Relaxed structures from a DFT study of anatase TiO2 with 2 Ca for Ti and 2 O vacancies in 8 formula units; lowest arrangement found, stress-free

They can include metastable forms, forms that only their symmetry keeps from distorting, and reference structures, such as a clean host or a free molecule. Many lattices were held, and may come from another functional. Learned potentials proposed many of the starting structures, and made any amorphous part.

A crystal, started in the anatase structure (CaTi3O7), loosely relaxed in PBEsol with the lattice free:
{"group": "P2_1", "cell": {"a": 5.05, "b": 10.601, "c": 5.427, "beta": 96.04}, "sites": [["Ca", "2a", 0.1362, 0.2774, 0.1153], ["O", "2a", 0.1032, 0.0723, 0.2191], ["O", "2a", 0.1189, 0.9395, 0.7101], ["O", "2a", 0.1572, 0.8393, 0.2031], ["O", "2a", 0.2926, 0.6091, 0.5045], ["O", "2a", 0.3237, 0.3291, 0.4815], ["O", "2a", 0.3607, 0.4298, 0.9063], ["O", "2a", 0.4155, 0.1551, 0.9059], ["Ti", "2a", 0.1106, 0.4719, 0.5962], ["Ti", "2a", 0.3092, 0.9918, 0.0011], ["Ti", "2a", 0.4305, 0.738, 0.3327]]}

A crystal, started in the anatase structure (2 Ca, 14 O and 6 Ti atoms), loosely relaxed in PBEsol with the lattice free:
22
Lattice="4.0086 3.6814 -0.573 3.7305 -3.4096 -0.3858 1.2155 0.2272 -10.5841" pbc="T T T"
Ti 5.79 0.273 -10.909
O 5.396 -1.536 -10.566
O 6.012 2.371 -10.391
O 7.631 0.23 -9.747
O 4.618 0.605 -9.417
Ca 3.902 -1.287 -8.595
Ti 4.647 2.186 -8.523
O 6.138 2.366 -7.423
O 3.365 1.755 -7.31
O 4.633 -1.738 -6.586
O 6.792 0.191 -5.561
Ti 2.625 1.853 -5.649
Ti 3.178 -1.682 -5.33
O 3.4 0.416 -4.812
O 5.019 -1.725 -4.168
O 2.006 -1.349 -3.839
Ca 5.299 0.44 -3.59
Ti 2.035 0.231 -2.945
O 3.526 0.412 -1.844
O 0.753 -0.2 -1.731
O 6.029 -0.011 -1.581
Ti 4.022 3.58 -0.644

A crystal, started in the anatase structure (CaTi3O7), relaxed in PBEsol with the lattice free:
{"group": "P-1", "cell": {"a": 5.309, "b": 5.522, "c": 10.546, "alpha": 89.06, "beta": 87.54, "gamma": 84.19}, "sites": [["Ca", "2i", 0.4993, 0.7411, 0.1015], ["O", "2i", 0.0778, 0.3045, 0.2548], ["O", "2i", 0.0858, 0.3216, 0.5586], ["O", "2i", 0.2203, 0.0539, 0.0231], ["O", "2i", 0.2475, 0.0476, 0.7699], ["O", "2i", 0.2643, 0.5977, 0.9459], ["O", "2i", 0.4002, 0.6711, 0.3224], ["O", "2i", 0.4711, 0.1861, 0.4279], ["Ti", "2i", 0.0781, 0.8458, 0.8868], ["Ti", "2i", 0.195, 0.4329, 0.385], ["Ti", "2i", 0.3783, 0.1309, 0.6162]]}

A crystal, started in the anatase structure (CaTi3O7), relaxed in r2SCAN+rVV10 with the lattice free:
{"group": "P-1", "cell": {"a": 5.275, "b": 5.473, "c": 10.607, "alpha": 89.39, "beta": 87.77, "gamma": 84.52}, "sites": [["Ca", "2i", 0.4949, 0.7407, 0.1036], ["O", "2i", 0.0788, 0.3124, 0.5548], ["O", "2i", 0.085, 0.311, 0.2547], ["O", "2i", 0.222, 0.0552, 0.0228], ["O", "2i", 0.2398, 0.0471, 0.7701], ["O", "2i", 0.26, 0.594, 0.9464], ["O", "2i", 0.4041, 0.6783, 0.3224], ["O", "2i", 0.4818, 0.194, 0.4302], ["Ti", "2i", 0.0735, 0.842, 0.8869], ["Ti", "2i", 0.1999, 0.438, 0.3863], ["Ti", "2i", 0.3696, 0.123, 0.6164]]}

A crystal, started in the anatase structure (CaTi3O7), relaxed in LDA with the lattice free:
{"group": "P-1", "cell": {"a": 5.243, "b": 5.438, "c": 10.471, "alpha": 89.12, "beta": 87.89, "gamma": 84.41}, "sites": [["Ca", "2i", 0.4979, 0.7413, 0.1026], ["O", "2i", 0.0803, 0.3065, 0.2543], ["O", "2i", 0.0818, 0.3165, 0.5572], ["O", "2i", 0.2227, 0.0534, 0.0222], ["O", "2i", 0.246, 0.0436, 0.7705], ["O", "2i", 0.2606, 0.592, 0.949], ["O", "2i", 0.4011, 0.6756, 0.321], ["O", "2i", 0.4768, 0.1921, 0.4297], ["Ti", "2i", 0.0755, 0.8425, 0.8882], ["Ti", "2i", 0.197, 0.4363, 0.3858], ["Ti", "2i", 0.3746, 0.1257, 0.6164]]}
